Relaxed structures from a DFT study of Te on Al's site at the coherent twin boundary on (111) in Al (Fm-3m)

They can include metastable forms, forms that only their symmetry keeps from distorting, and reference structures, such as a clean host or a free molecule. Many lattices were held, and may come from another functional. Learned potentials proposed many of the starting structures, and made any amorphous part.

A periodic cell with the fault and a point defect at one site (191 Al and 1 Te atoms), relaxed in r2SCAN:
192
Lattice="8.4618 -4.8854 0 0 9.7708 0 0 0 36.9409" pbc="T T T"
Al 5.664 -3.27 2.267
Al 4.25 -0.829 2.283
Al 7.054 -0.79 2.283
Al 2.798 1.616 2.267
Al 5.619 1.619 2.283
Al 1.408 4.095 2.283
Al 4.211 4.057 2.283
Al 0 6.54 2.267
Al 2.843 6.504 2.283
Al 1.462 -0.844 2.361
Al 0 1.688 2.361
Al 7 4.042 2.361
Al 7.05 -4.071 4.615
Al 2.837 -1.638 4.609
Al 5.649 -1.633 4.591
Al 1.411 0.815 4.615
Al 4.224 0.81 4.591
Al 7.051 0.823 4.591
Al 5.625 3.247 4.609
Al 0 3.276 4.609
Al 2.813 3.253 4.591
Al 1.41 5.708 4.591
Al 4.238 5.695 4.591
Al 0 8.141 4.615
Al 4.237 -2.446 6.903
Al 7.05 -2.439 6.902
Al 0 0 6.906
Al 2.825 -0.001 6.902
Al 5.641 0 6.893
Al 1.411 2.447 6.902
Al 4.225 2.439 6.903
Al 7.049 2.44 6.902
Al 0 4.892 6.903
Al 2.821 4.885 6.893
Al 5.637 4.884 6.902
Al 1.413 7.325 6.902
Al 5.64 -3.256 9.217
Al 1.412 -0.815 9.217
Al 4.232 -0.815 9.218
Al 7.051 -0.813 9.218
Al 0 1.63 9.217
Al 2.821 1.629 9.217
Al 5.64 1.628 9.218
Al 1.41 4.073 9.218
Al 4.229 4.07 9.218
Al 7.05 4.07 9.217
Al 0 6.513 9.217
Al 2.822 6.513 9.218
Al 4.231 -2.443 11.534
Al 7.051 -2.442 11.535
Al 0 0 11.532
Al 2.822 0 11.535
Al 5.641 0 11.535
Al 1.411 2.444 11.535
Al 4.231 2.443 11.534
Al 7.051 2.442 11.535
Al 0 4.886 11.534
Al 2.821 4.885 11.535
Al 5.64 4.886 11.535
Al 1.411 7.327 11.535
Al 7.052 -4.071 13.83
Al 2.822 -1.629 13.829
Al 5.64 -1.628 13.829
Al 1.41 0.814 13.83
Al 4.232 0.815 13.829
Al 7.052 0.813 13.829
Al 0 3.258 13.829
Al 2.821 3.257 13.829
Al 5.64 3.256 13.829
Al 1.41 5.699 13.829
Al 4.23 5.7 13.829
Al 0 8.143 13.83
Al 5.64 -3.256 16.129
Al 1.411 -0.815 16.13
Al 4.231 -0.814 16.129
Al 7.051 -0.814 16.129
Al 0 1.629 16.13
Al 2.822 1.629 16.129
Al 5.641 1.628 16.129
Al 1.411 4.071 16.129
Al 4.231 4.071 16.129
Al 7.051 4.071 16.13
Al 0 6.513 16.129
Al 2.82 6.514 16.129
Al 4.231 -2.443 18.427
Al 7.052 -2.443 18.427
Al 0 0 18.427
Al 2.82 0 18.427
Al 5.641 0 18.427
Al 1.41 2.443 18.427
Al 4.231 2.443 18.427
Al 7.052 2.443 18.427
Al 0 4.885 18.427
Al 2.821 4.885 18.427
Al 5.641 4.885 18.427
Al 1.41 7.328 18.427
Al 7.051 -4.071 20.724
Al 2.822 -1.629 20.725
Al 5.641 -1.628 20.725
Al 1.411 0.815 20.724
Al 4.231 0.814 20.725
Al 7.051 0.814 20.725
Al 0 3.258 20.725
Al 2.82 3.257 20.725
Al 5.64 3.256 20.725
Al 1.411 5.7 20.725
Al 4.231 5.699 20.725
Al 0 8.142 20.724
Al 5.64 -3.256 23.025
Al 1.41 -0.814 23.024
Al 4.232 -0.815 23.025
Al 7.052 -0.813 23.025
Al 0 1.628 23.024
Al 2.822 1.629 23.025
Al 5.64 1.628 23.025
Al 1.41 4.072 23.025
Al 4.23 4.071 23.025
Al 7.052 4.071 23.024
Al 0 6.513 23.025
Al 2.821 6.514 23.025
Al 4.231 -2.443 25.319
Al 7.051 -2.442 25.319
Al 0 0 25.322
Al 2.822 0 25.319
Al 5.641 0 25.319
Al 1.411 2.444 25.319
Al 4.231 2.443 25.319
Al 7.051 2.442 25.319
Al 0 4.885 25.319
Al 2.821 4.885 25.319
Al 5.64 4.885 25.319
Al 1.411 7.327 25.319
Al 7.05 -4.07 27.637
Al 2.821 -1.629 27.637
Al 5.64 -1.628 27.636
Al 1.412 0.815 27.637
Al 4.232 0.815 27.636
Al 7.051 0.813 27.636
Al 0 3.258 27.637
Al 2.822 3.258 27.636
Al 5.64 3.256 27.637
Al 1.41 5.698 27.636
Al 4.229 5.7 27.636
Al 0 8.14 27.637
Al 0 0 29.948
Al 4.225 -2.439 29.951
Al 7.049 -2.44 29.952
Al 2.825 0.001 29.952
Al 5.641 0 29.961
Al 1.413 2.446 29.952
Al 4.237 2.446 29.951
Al 7.05 2.439 29.952
Al 0 4.879 29.951
Al 2.821 4.885 29.961
Al 5.637 4.887 29.952
Al 1.411 7.324 29.952
Al 5.625 -3.247 32.245
Al 1.411 -0.815 32.239
Al 0 1.63 32.239
Al 2.837 1.638 32.245
Al 7.05 4.071 32.239
Al 0 6.495 32.245
Al 4.224 -0.81 32.263
Al 7.051 -0.823 32.263
Al 5.649 1.633 32.263
Al 1.41 4.063 32.263
Al 4.238 4.076 32.263
Al 2.813 6.518 32.263
Al 7 -4.042 34.493
Al 1.462 0.844 34.493
Al 0 8.083 34.493
Al 2.798 -1.616 34.587
Al 5.619 -1.619 34.57
Al 4.25 0.829 34.57
Al 7.054 0.79 34.57
Al 0 3.231 34.587
Al 2.843 3.267 34.57
Al 5.664 3.27 34.587
Al 1.408 5.676 34.57
Al 4.211 5.714 34.57
Al 4.231 -2.443 36.897
Al 7.005 -2.362 36.897
Te 0 0 36.897
Al 2.913 0 36.897
Al 5.641 0 36.897
Al 4.231 2.443 36.897
Al 7.005 2.362 36.897
Al 1.457 2.523 36.897
Al 0 4.885 36.897
Al 2.821 4.885 36.897
Al 5.549 4.885 36.897
Al 1.457 7.248 36.897
